Relaxed structures: V9Nb2

Hydrostatic pressure was applied to V9Nb2. The atoms and the lattice relaxed at each pressure.

V9Nb2 (C2/m), at 3 GPa, relaxed in r2SCAN (VASP):
{"group": "C2/m", "cell": {"a": 14.279, "b": 4.251, "c": 5.062, "beta": 90.2}, "sites": [["Nb", "4i", 0.136, 0.5, 0.8242], ["V", "2a", 0, 0, 0], ["V", "4i", 0.0458, 0.5, 0.2801], ["V", "4i", 0.0882, 0, 0.5363], ["V", "4i", 0.1796, 0, 0.108], ["V", "4i", 0.2274, 0.5, 0.3651]]}

V9Nb2 (C2/m), at 3 GPa, relaxed in PBEsol (VASP):
{"group": "C2/m", "cell": {"a": 14.152, "b": 4.223, "c": 5.008, "beta": 90.03}, "sites": [["Nb", "4i", 0.1361, 0.5, 0.1777], ["V", "2a", 0, 0, 0], ["V", "4i", 0.0459, 0.5, 0.7218], ["V", "4i", 0.0884, 0, 0.4648], ["V", "4i", 0.1799, 0, 0.8943], ["V", "4i", 0.2272, 0.5, 0.6356]]}

V9Nb2 (C2/m), at 6 GPa, relaxed in r2SCAN (VASP):
{"group": "C2/m", "cell": {"a": 14.21, "b": 4.231, "c": 5.036, "beta": 90.17}, "sites": [["Nb", "4i", 0.136, 0.5, 0.8239], ["V", "2a", 0, 0, 0], ["V", "4i", 0.0458, 0.5, 0.2796], ["V", "4i", 0.0882, 0, 0.5359], ["V", "4i", 0.1797, 0, 0.1074], ["V", "4i", 0.2274, 0.5, 0.3649]]}

V9Nb2 (C2/m), at 6 GPa, relaxed in PBEsol (VASP):
{"group": "C2/m", "cell": {"a": 14.096, "b": 4.199, "c": 4.984, "beta": 90.04}, "sites": [["Nb", "4i", 0.1361, 0.5, 0.1779], ["V", "2a", 0, 0, 0], ["V", "4i", 0.0458, 0.5, 0.7222], ["V", "4i", 0.0885, 0, 0.4651], ["V", "4i", 0.18, 0, 0.8947], ["V", "4i", 0.2273, 0.5, 0.6357]]}

V9Nb2 (C2/m), at 9 GPa, relaxed in r2SCAN (VASP):
{"group": "C2/m", "cell": {"a": 14.147, "b": 4.211, "c": 5.012, "beta": 90.14}, "sites": [["Nb", "4i", 0.1361, 0.5, 0.8237], ["V", "2a", 0, 0, 0], ["V", "4i", 0.0458, 0.5, 0.2792], ["V", "4i", 0.0883, 0, 0.5356], ["V", "4i", 0.1798, 0, 0.1069], ["V", "4i", 0.2274, 0.5, 0.3648]]}

V9Nb2 (C2/m), at 9 GPa, relaxed in PBEsol (VASP):
{"group": "C2/m", "cell": {"a": 14.037, "b": 4.178, "c": 4.962, "beta": 90.03}, "sites": [["Nb", "4i", 0.1361, 0.5, 0.1781], ["V", "2a", 0, 0, 0], ["V", "4i", 0.0458, 0.5, 0.7225], ["V", "4i", 0.0885, 0, 0.4653], ["V", "4i", 0.18, 0, 0.8951], ["V", "4i", 0.2273, 0.5, 0.6358]]}

V9Nb2 (C2/m), at 12 GPa, relaxed in r2SCAN (VASP):
{"group": "C2/m", "cell": {"a": 14.093, "b": 4.19, "c": 4.989, "beta": 90.12}, "sites": [["Nb", "4i", 0.1361, 0.5, 0.8234], ["V", "2a", 0, 0, 0], ["V", "4i", 0.0457, 0.5, 0.2788], ["V", "4i", 0.0884, 0, 0.5353], ["V", "4i", 0.1799, 0, 0.1064], ["V", "4i", 0.2274, 0.5, 0.3647]]}

V9Nb2 (C2/m), at 12 GPa, relaxed in PBEsol (VASP):
{"group": "C2/m", "cell": {"a": 13.984, "b": 4.159, "c": 4.938, "beta": 90.02}, "sites": [["Nb", "4i", 0.1362, 0.5, 0.1782], ["V", "2a", 0, 0, 0], ["V", "4i", 0.0458, 0.5, 0.7228], ["V", "4i", 0.0885, 0, 0.4654], ["V", "4i", 0.1801, 0, 0.8954], ["V", "4i", 0.2273, 0.5, 0.6359]]}
